Relaxed structures: P-62m TaN(10-11) on P21/m ZrSe3(001)

3 cells of TaN(10-11) on 4 of ZrSe3(001), with [1-10-1] along [1-20]; the film is strained by +1.2% and −3.4% in the plane and +0.9% along its normal. The learned potential PET-MAD placed the film on the substrate, for up to three pairs of terminations. DFT then relaxed up to 6 Å on each side of the interface, with the rest of the substrate held and the rest of the film rigid, and the same atoms of each slab alone.

The strained slab of P-62m TaN(10-11) alone (45 N and 45 Ta atoms), relaxed in r2SCAN+rVV10:
90
Lattice="7.522 5.4177 0 -7.522 5.4177 0 0 0 25.6" pbc="T T F"
N -4.682 4.191 7.007
N 0.332 4.191 7.007
N 5.347 4.191 7.007
Ta 1.246 2.542 7.577
Ta -1.261 7.96 7.577
Ta 3.753 7.96 7.577
Ta -3.779 5.716 7.9
Ta 1.235 5.716 7.9
Ta 6.25 5.716 7.9
N -6.799 5.854 7.853
N -1.784 5.854 7.853
N 3.23 5.854 7.853
Ta -1.27 3.808 8.258
Ta 3.745 3.808 8.258
Ta 1.238 9.226 8.258
N -2.198 1.863 8.876
N -4.706 7.281 8.876
N 0.309 7.281 8.876
N 0.295 2.727 9.38
N -2.212 8.145 9.38
N 2.803 8.145 9.38
Ta -6.258 6.288 9.92
Ta -1.243 6.288 9.92
Ta 3.772 6.288 9.92
Ta -3.755 4.236 10.341
N -1.751 4.226 10.342
Ta 1.26 4.236 10.341
N 3.264 4.226 10.342
N 0.757 9.644 10.342
Ta -1.247 9.653 10.341
Ta -1.243 2.176 10.747
Ta -3.75 7.594 10.747
Ta 1.265 7.594 10.747
N -4.712 5.745 11.311
N 0.302 5.745 11.311
N 5.317 5.745 11.311
N 0.297 1.148 11.833
N -2.21 6.566 11.833
N 2.804 6.566 11.833
Ta -6.245 4.72 12.383
Ta -1.23 4.72 12.383
Ta 3.785 4.72 12.383
N -1.78 2.657 12.798
Ta 1.244 2.655 12.799
N 3.235 2.657 12.798
Ta -1.264 8.072 12.799
N 0.728 8.074 12.798
Ta 3.751 8.072 12.799
Ta -3.73 6.006 13.212
Ta 1.285 6.006 13.212
Ta 6.299 6.006 13.212
N -4.7 4.162 13.769
N 0.315 4.162 13.769
N 5.329 4.162 13.769
N -2.19 4.988 14.294
N 2.825 4.988 14.294
N 0.317 10.406 14.294
Ta -1.234 3.15 14.86
Ta 3.78 3.15 14.86
Ta 1.273 8.568 14.86
Ta 1.257 1.058 15.285
N -4.263 6.502 15.262
Ta -1.251 6.476 15.285
N 0.751 6.502 15.262
Ta 3.764 6.476 15.285
N 5.766 6.502 15.262
Ta -3.739 4.446 15.676
Ta 1.276 4.446 15.676
Ta -1.231 9.864 15.676
N 0.319 2.605 16.221
N -2.188 8.023 16.221
N 2.827 8.023 16.221
N -2.169 3.453 16.757
N 2.846 3.453 16.757
N 0.338 8.871 16.757
Ta -1.254 1.481 17.316
Ta -3.761 6.898 17.316
Ta 1.254 6.898 17.316
Ta -6.286 5.047 17.728
Ta -1.272 5.047 17.728
Ta 3.743 5.047 17.728
N -4.302 4.864 17.802
N 0.713 4.864 17.802
N 5.728 4.865 17.802
Ta -3.756 2.79 18.011
Ta 1.259 2.79 18.011
Ta -1.249 8.208 18.011
N 0.338 1.156 18.624
N -2.17 6.573 18.624
N 2.845 6.573 18.624
